Relaxed structures: Im-3m Ta(110) on P-3m1 Pd3P2S8(0001)

11 cells of Ta(110) on 2 of Pd3P2S8(0001), with [3-3-1] along [11-20]; the film is strained by +1.5% and −4.8% in the plane and +1.7% along its normal. The learned potential PET-MAD placed the film on the substrate, for up to three pairs of terminations. DFT then relaxed up to 6 Å on each side of the interface, with the rest of the substrate held and the rest of the film rigid, and the same atoms of each slab alone.

The interface (P12Pd18S48Ta55), relaxed in r2SCAN+rVV10:
133
Lattice="6.8632 0 0 0 11.8874 0 0 0 46.08" pbc="T T F"
S 3.428 1.979 6.97
S 6.86 7.923 6.97
P 3.432 1.985 8.867
P 0 7.929 8.867
S 1.843 1.07 9.935
S 5.018 1.069 9.938
S 3.434 3.817 9.935
S 1.586 7.013 9.938
S 5.274 7.013 9.935
S 0.002 9.76 9.935
Pd 3.429 0 11.291
Pd 1.711 2.977 11.289
Pd 5.149 2.975 11.294
Pd 6.86 5.944 11.291
Pd 1.717 8.919 11.294
Pd 5.143 8.921 11.289
S 0.001 2.13 12.643
S 1.585 4.881 12.642
S 5.276 4.881 12.647
S 3.433 8.074 12.643
S 1.844 10.824 12.647
S 5.016 10.825 12.642
P 0 3.962 13.705
P 3.432 9.906 13.705
S 3.432 1.981 14.229
S 0 7.925 14.229
S 0 3.962 15.611
S 3.432 9.906 15.611
P 3.432 1.981 16.135
P 0 7.925 16.135
S 1.845 1.065 17.189
S 5.018 1.065 17.189
S 3.432 3.813 17.189
S 1.586 7.009 17.189
S 5.277 7.009 17.189
S 0 9.756 17.189
Pd 3.432 0 18.55
Pd 1.716 2.972 18.55
Pd 5.147 2.972 18.55
Pd 0 5.944 18.55
Pd 1.716 8.915 18.55
Pd 5.147 8.915 18.55
S 0 2.131 19.912
S 1.586 4.878 19.912
S 5.277 4.878 19.912
S 3.432 8.075 19.912
S 1.845 10.822 19.912
S 5.018 10.822 19.912
P 0 3.962 20.966
P 3.432 9.906 20.966
S 3.432 1.981 21.49
S 0 7.925 21.49
S 0 3.962 22.872
S 3.432 9.906 22.872
P 3.432 1.981 23.396
P 0 7.925 23.396
S 5.104 1.114 24.321
S 1.845 1.157 24.425
S 3.406 3.875 24.36
S 1.591 6.948 24.455
S 6.734 9.69 24.532
S 5.305 6.972 24.58
Pd 5.136 3.021 25.639
Pd 3.508 0.057 25.697
Pd 1.746 8.909 25.735
Pd 1.8 3.038 25.868
Pd 0.07 5.969 25.983
Pd 4.961 8.869 26.028
S 1.558 11.052 26.429
S 6.841 2.043 26.914
S 5.182 4.951 27.116
S 4.974 10.863 27.379
S 1.719 4.905 27.522
S 3.229 8.027 27.721
S 6.772 8.506 28.232
S 3.609 1.561 28.271
P 6.204 3.503 28.273
P 1.694 11.069 28.451
Ta 2.797 6.179 29.477
Ta 6.483 10.507 29.737
Ta 3.918 11.44 29.712
Ta 4.675 8.282 29.753
Ta 2.123 9.166 29.808
Ta 1.502 1.026 29.928
Ta 5.75 1.805 29.894
Ta 0.942 4.109 29.898
Ta 5.22 5.159 29.945
Ta 3.385 3.125 30.007
Ta 0.277 7.069 30.054
Ta 6.163 0.213 32.177
Ta 3.675 1.332 32.229
Ta 4.943 6.726 32.234
Ta 2.439 7.784 32.19
Ta 6.803 8.883 32.205
Ta 4.293 9.95 32.166
Ta 1.816 11.046 32.169
Ta 1.178 2.409 32.287
Ta 5.54 3.501 32.254
Ta 3.062 4.603 32.261
Ta 0.56 5.625 32.32
Ta 1.495 0.782 34.593
Ta 5.862 1.863 34.593
Ta 3.366 2.943 34.593
Ta 0.871 4.024 34.593
Ta 5.238 5.105 34.593
Ta 2.742 6.185 34.593
Ta 0.247 7.266 34.593
Ta 4.614 8.347 34.593
Ta 2.119 9.427 34.593
Ta 6.486 10.508 34.593
Ta 3.99 11.589 34.593
Ta 6.177 0.241 36.984
Ta 3.681 1.321 36.984
Ta 1.185 2.402 36.984
Ta 5.553 3.483 36.984
Ta 3.057 4.563 36.984
Ta 0.561 5.644 36.984
Ta 4.929 6.725 36.984
Ta 2.433 7.805 36.984
Ta 6.801 8.886 36.984
Ta 4.305 9.967 36.984
Ta 1.809 11.047 36.984
Ta 1.502 0.781 39.23
Ta 5.87 1.862 39.23
Ta 3.374 2.942 39.23
Ta 0.878 4.023 39.23
Ta 5.246 5.104 39.23
Ta 2.75 6.184 39.23
Ta 0.254 7.265 39.23
Ta 4.622 8.346 39.23
Ta 2.126 9.426 39.23
Ta 6.494 10.507 39.23
Ta 3.998 11.588 39.23

The strained slab of Im-3m Ta(110) alone (Ta55), relaxed in r2SCAN+rVV10:
55
Lattice="6.8632 0 0 0 11.8874 0 0 0 22.4" pbc="T T F"
Ta 1.429 0.819 6.556
Ta 5.797 1.9 6.556
Ta 3.301 2.98 6.556
Ta 0.805 4.061 6.556
Ta 5.173 5.142 6.556
Ta 2.677 6.222 6.556
Ta 0.181 7.303 6.556
Ta 4.549 8.384 6.556
Ta 2.053 9.464 6.556
Ta 6.421 10.545 6.556
Ta 3.925 11.625 6.556
Ta 6.108 0.278 8.849
Ta 3.613 1.359 8.849
Ta 1.117 2.44 8.849
Ta 5.484 3.52 8.849
Ta 2.989 4.601 8.849
Ta 0.493 5.682 8.849
Ta 4.86 6.762 8.849
Ta 2.365 7.843 8.849
Ta 6.732 8.924 8.849
Ta 4.237 10.005 8.849
Ta 1.741 11.085 8.849
Ta 1.428 0.819 11.201
Ta 5.796 1.899 11.201
Ta 3.3 2.98 11.201
Ta 0.804 4.061 11.201
Ta 5.172 5.141 11.201
Ta 2.676 6.222 11.201
Ta 0.18 7.303 11.201
Ta 4.548 8.383 11.201
Ta 2.052 9.464 11.201
Ta 6.42 10.545 11.201
Ta 3.924 11.625 11.201
Ta 6.11 0.277 13.592
Ta 3.615 1.358 13.592
Ta 1.119 2.439 13.592
Ta 5.486 3.519 13.592
Ta 2.991 4.6 13.592
Ta 0.495 5.681 13.592
Ta 4.862 6.761 13.592
Ta 2.367 7.842 13.592
Ta 6.734 8.923 13.592
Ta 4.239 10.004 13.592
Ta 1.743 11.084 13.592
Ta 1.436 0.818 15.838
Ta 5.803 1.898 15.838
Ta 3.308 2.979 15.838
Ta 0.812 4.06 15.838
Ta 5.179 5.14 15.838
Ta 2.684 6.221 15.838
Ta 0.188 7.302 15.838
Ta 4.555 8.382 15.838
Ta 2.06 9.463 15.838
Ta 6.427 10.544 15.838
Ta 3.932 11.624 15.838
